Relaxed structures: Ru(0001) on YOF(0001) (rhombohedral oxyfluoride structure)

The metal film is strained to fit the substrate, and the learned potential PET-MAD placed it. DFT then relaxed the substrate's upper half and the film's two nearest planes, with the rest of the film rigid.

The substrate's slab alone (28 F, 28 O and 28 Y atoms), relaxed in r2SCAN+rVV10:
84
Lattice="-1.893 9.8363 0 -7.572 -6.5575 0 0 0 30.8273" pbc="T T F"
F -5.68 -3.28 5.5
F -7.573 -0.001 5.5
F -3.787 -0.001 5.5
F -0.001 -0.001 5.5
F -5.68 3.277 5.5
F -1.894 3.277 5.5
F -3.787 6.556 5.5
Y -7.572 -2.187 6.562
Y -3.787 -2.187 6.562
Y -5.679 1.092 6.562
Y -1.893 1.092 6.562
Y -7.572 4.37 6.562
Y -3.787 4.37 6.562
Y -1.893 7.649 6.562
O -7.573 -4.373 7.127
O -5.68 -1.094 7.127
O -1.894 -1.094 7.127
O -7.573 2.185 7.127
O -3.787 2.185 7.127
O -5.68 5.463 7.127
O -1.894 5.463 7.127
O -7.572 -2.187 8.813
O -3.786 -2.187 8.813
O -5.679 1.092 8.813
O -1.893 1.092 8.813
O -7.572 4.371 8.813
O -3.786 4.371 8.813
O -1.893 7.65 8.813
Y -7.572 -4.372 9.375
Y -5.679 -1.094 9.375
Y -1.893 -1.094 9.375
Y -7.572 2.185 9.375
Y -3.786 2.185 9.375
Y -5.679 5.464 9.375
Y -1.893 5.464 9.375
F -5.679 -3.279 10.426
F -7.572 0 10.426
F -3.786 0 10.426
F 0 0 10.426
F -5.679 3.279 10.426
F -1.893 3.279 10.426
F -3.786 6.557 10.426
F -7.572 -4.372 11.783
F -5.679 -1.093 11.783
F -1.893 -1.093 11.783
F -7.572 2.186 11.783
F -3.786 2.186 11.783
F -5.679 5.465 11.783
F -1.893 5.465 11.783
Y -5.679 -3.28 12.832
Y -7.572 -0.001 12.832
Y -3.786 -0.001 12.832
Y 0 -0.001 12.832
Y -5.679 3.278 12.832
Y -1.893 3.278 12.832
Y -3.786 6.557 12.832
O -7.572 -2.187 13.394
O -3.787 -2.187 13.394
O -5.68 1.092 13.394
O -1.893 1.092 13.394
O -7.572 4.371 13.394
O -3.787 4.371 13.394
O -1.893 7.65 13.394
O -5.68 -3.28 15.077
O -7.573 -0.001 15.077
O -3.787 -0.001 15.077
O -0.001 -0.001 15.077
O -5.68 3.278 15.077
O -1.894 3.278 15.077
O -3.787 6.556 15.077
Y -7.573 -2.187 15.643
Y -3.787 -2.187 15.643
Y -5.68 1.092 15.643
Y -1.894 1.092 15.643
Y -7.573 4.371 15.643
Y -3.787 4.371 15.643
Y -1.894 7.649 15.643
F -7.573 -4.373 16.704
F -5.68 -1.094 16.704
F -1.894 -1.094 16.704
F -7.573 2.185 16.704
F -3.787 2.185 16.704
F -5.68 5.464 16.704
F -1.894 5.464 16.704

The strained film alone (52 Ru atoms), relaxed in r2SCAN+rVV10:
52
Lattice="-1.893 9.8363 0 -7.572 -6.5575 0 0 0 30.8273" pbc="T T F"
Ru -7.091 -4.904 19.144
Ru -5.489 -2.634 19.144
Ru -8.256 -2.382 19.143
Ru -1.12 -0.617 19.144
Ru -3.887 -0.364 19.144
Ru -6.654 -0.112 19.144
Ru -2.286 1.906 19.144
Ru -5.052 2.158 19.144
Ru -7.819 2.41 19.144
Ru -3.45 4.428 19.144
Ru -6.217 4.68 19.143
Ru -1.849 6.698 19.144
Ru -4.615 6.95 19.144
Ru -5.634 -4.232 21.149
Ru -4.033 -1.962 21.149
Ru -6.799 -1.709 21.149
Ru -2.431 0.308 21.149
Ru -5.197 0.56 21.149
Ru -7.964 0.813 21.149
Ru -0.829 2.578 21.149
Ru -3.596 2.83 21.149
Ru -6.362 3.083 21.149
Ru -9.129 3.335 21.149
Ru -1.994 5.1 21.149
Ru -4.761 5.353 21.149
Ru -3.159 7.622 21.149
Ru -7.09 -4.904 23.235
Ru -5.488 -2.634 23.235
Ru -8.255 -2.382 23.235
Ru -1.12 -0.616 23.235
Ru -3.887 -0.364 23.235
Ru -6.653 -0.112 23.235
Ru -2.285 1.906 23.235
Ru -5.051 2.158 23.235
Ru -7.818 2.41 23.235
Ru -3.45 4.428 23.235
Ru -6.216 4.68 23.235
Ru -1.848 6.698 23.235
Ru -4.615 6.95 23.235
Ru -5.634 -4.231 25.363
Ru -4.032 -1.961 25.363
Ru -6.799 -1.709 25.363
Ru -2.431 0.308 25.363
Ru -5.197 0.561 25.363
Ru -7.964 0.813 25.363
Ru -0.829 2.578 25.363
Ru -3.595 2.831 25.363
Ru -6.362 3.083 25.363
Ru -9.129 3.335 25.363
Ru -1.994 5.1 25.363
Ru -4.76 5.353 25.363
Ru -3.159 7.623 25.363
